Relaxed surfaces of CoSi2 (Fm-3m)

Miller indices refer to the conventional cell with roughly a = 5.4 Å. A slab's termination, or an adsorbate's site, needn't be the most stable one. Unless it was free, the lattice is the bulk crystal's, which may come from another functional.

A (100) slab (12 Co and 24 Si atoms), relaxed in r2SCAN:
36
Lattice="5.315 0 0 0 5.315 0 0 0 29.9649" pbc="T T F"
Co 0 0 7.17
Si 1.333 1.333 8.365
Si 3.982 1.333 8.365
Si 1.333 3.982 8.365
Si 3.982 3.982 8.365
Co 2.657 0 9.672
Co 0 2.657 9.672
Si 1.326 1.326 10.997
Si 3.989 1.326 10.997
Si 1.326 3.989 10.997
Si 3.989 3.989 10.997
Co 0 0 12.318
Co 2.657 2.657 12.303
Si 1.33 1.33 13.66
Si 3.985 1.33 13.66
Si 1.33 3.985 13.66
Si 3.985 3.985 13.66
Co 2.657 0 14.982
Co 0 2.657 14.982
Si 1.327 1.327 16.304
Si 3.988 1.327 16.304
Si 1.327 3.988 16.304
Si 3.988 3.988 16.304
Co 2.657 2.657 17.647
Co 0 0 17.661
Si 1.332 1.332 18.968
Si 3.983 1.332 18.968
Si 1.332 3.983 18.968
Si 3.983 3.983 18.968
Co 2.657 0 20.293
Co 0 2.657 20.293
Si 1.325 1.325 21.6
Si 3.99 1.325 21.6
Si 1.325 3.99 21.6
Si 3.99 3.99 21.6
Co 2.657 2.657 22.794

A (100) slab (12 Co and 24 Si atoms), relaxed in r2SCAN with the first 12 atoms held:
36
Lattice="5.315 0 0 0 5.315 0 0 0 28.6361" pbc="T T F"
Si 1.329 1.329 12.325
Si 3.986 1.329 12.325
Si 1.329 3.986 12.325
Si 3.986 3.986 12.325
Co 2.657 0 13.654
Co 0 2.657 13.654
Si 1.329 1.329 14.982
Si 3.986 1.329 14.982
Si 1.329 3.986 14.982
Si 3.986 3.986 14.982
Co 0 0 16.311
Co 2.657 2.657 16.311
Si 1.182 1.475 7.054
Si 4.133 1.475 7.054
Si 1.182 3.84 7.054
Si 4.133 3.84 7.054
Co 2.657 0 7.964
Co 0 2.657 8.76
Si 1.431 1.227 9.604
Si 3.884 1.227 9.604
Si 1.431 4.088 9.604
Si 3.884 4.088 9.604
Co 0 0 10.94
Co 2.657 2.657 10.94
Si 1.328 1.329 17.631
Si 3.987 1.329 17.631
Si 1.328 3.986 17.631
Si 3.987 3.986 17.631
Co 2.657 0 18.935
Co 0 2.657 18.939
Si 1.33 1.328 20.283
Si 3.985 1.328 20.283
Si 1.33 3.987 20.283
Si 3.985 3.987 20.283
Co 0 0 21.515
Co 2.657 2.657 21.515
